Relaxed structures from a DFT study of cleavage through a sheet of interstitial H in the (0001) plane of Co (P63/mmc); 9.56 H per nm² or 1 per 2 primitive cells of the plane, neutral cell, cut between atomic planes 1.98 Å apart

They can include metastable forms, forms that only their symmetry keeps from distorting, and reference structures, such as a clean host or a free molecule. Many lattices were held, and may come from another functional. Learned potentials proposed many of the starting structures, and made any amorphous part.

A slab (16 Co atoms, net moment 25.6 μB), relaxed in PBEsol with the first 4 atoms held:
16
Lattice="2.4573 0 0 0 4.2562 0 0 0 26.4" pbc="T T F"
Co 1.229 0.71 12.203
Co 0.001 2.838 12.203
Co 0.001 1.419 14.188
Co 1.229 3.547 14.188
Co 0.001 1.419 6.29
Co 1.229 3.547 6.29
Co 1.229 0.709 8.219
Co 0.001 2.837 8.219
Co 0.001 1.418 10.235
Co 1.229 3.546 10.235
Co 1.229 0.711 16.156
Co 0.001 2.839 16.156
Co 0.001 1.42 18.172
Co 1.229 3.548 18.172
Co 1.229 0.71 20.101
Co 0.001 2.838 20.101

A slab (16 Co and 1 H atoms, net moment 25.2 μB), relaxed in PBEsol with the first 4 atoms held:
17
Lattice="2.4573 0 0 0 4.2562 0 0 0 26.4" pbc="T T F"
Co 1.228 0.709 12.203
Co 2.456 2.837 12.203
Co 2.456 1.419 14.188
Co 1.228 3.547 14.188
Co 2.456 1.417 6.289
Co 1.228 3.545 6.287
Co 1.228 0.707 8.217
Co 2.456 2.835 8.216
Co 2.456 1.418 10.231
Co 1.228 3.546 10.23
Co 1.228 0.711 16.162
Co 2.456 2.836 16.16
Co 2.456 1.42 18.159
Co 1.228 3.551 18.162
Co 1.228 0.717 20.119
Co 2.456 2.823 20.093
H 2.456 0.04 21.06

A periodic cell of the crystal with a sheet of the guest (16 Co and 1 H atoms, net moment 24.4 μB), relaxed in PBEsol with its height free:
17
Lattice="2.4573 0 0 0 4.2562 0 0 0 16.0455" pbc="T T T"
H 0.002 2.831 0.43
Co 0.002 1.361 1.056
Co 1.231 3.611 1.096
Co 1.231 0.722 3.067
Co 0.002 2.842 3.058
Co 0.002 1.424 5.044
Co 1.231 3.554 5.041
Co 1.231 0.712 7.028
Co 0.002 2.841 7.03
Co 0.002 1.421 9.012
Co 1.231 3.55 9.011
Co 1.231 0.712 10.992
Co 0.002 2.834 10.996
Co 0.002 1.406 12.99
Co 1.231 3.555 12.977
Co 0.002 2.834 14.887
Co 1.231 0.702 15.012

A periodic cell of the crystal with a sheet of the guest (Co16H, net moment 24.5 μB), relaxed in PBEsol with its height free:
{"group": "P2/m", "cell": {"a": 4.256, "b": 2.457, "c": 15.962, "beta": 90.0}, "sites": [["Co", "2m", 0.1596, 0, 0.4349], ["Co", "2m", 0.1666, 0, 0.1866], ["Co", "2m", 0.1666, 0, 0.9378], ["Co", "2m", 0.1666, 0, 0.6891], ["Co", "2n", 0.3282, 0.5, 0.5656], ["Co", "2n", 0.3324, 0.5, 0.3108], ["Co", "2n", 0.3333, 0.5, 0.8137], ["Co", "2n", 0.3336, 0.5, 0.0621], ["H", "1g", 0.5, 0, 0.5]]}
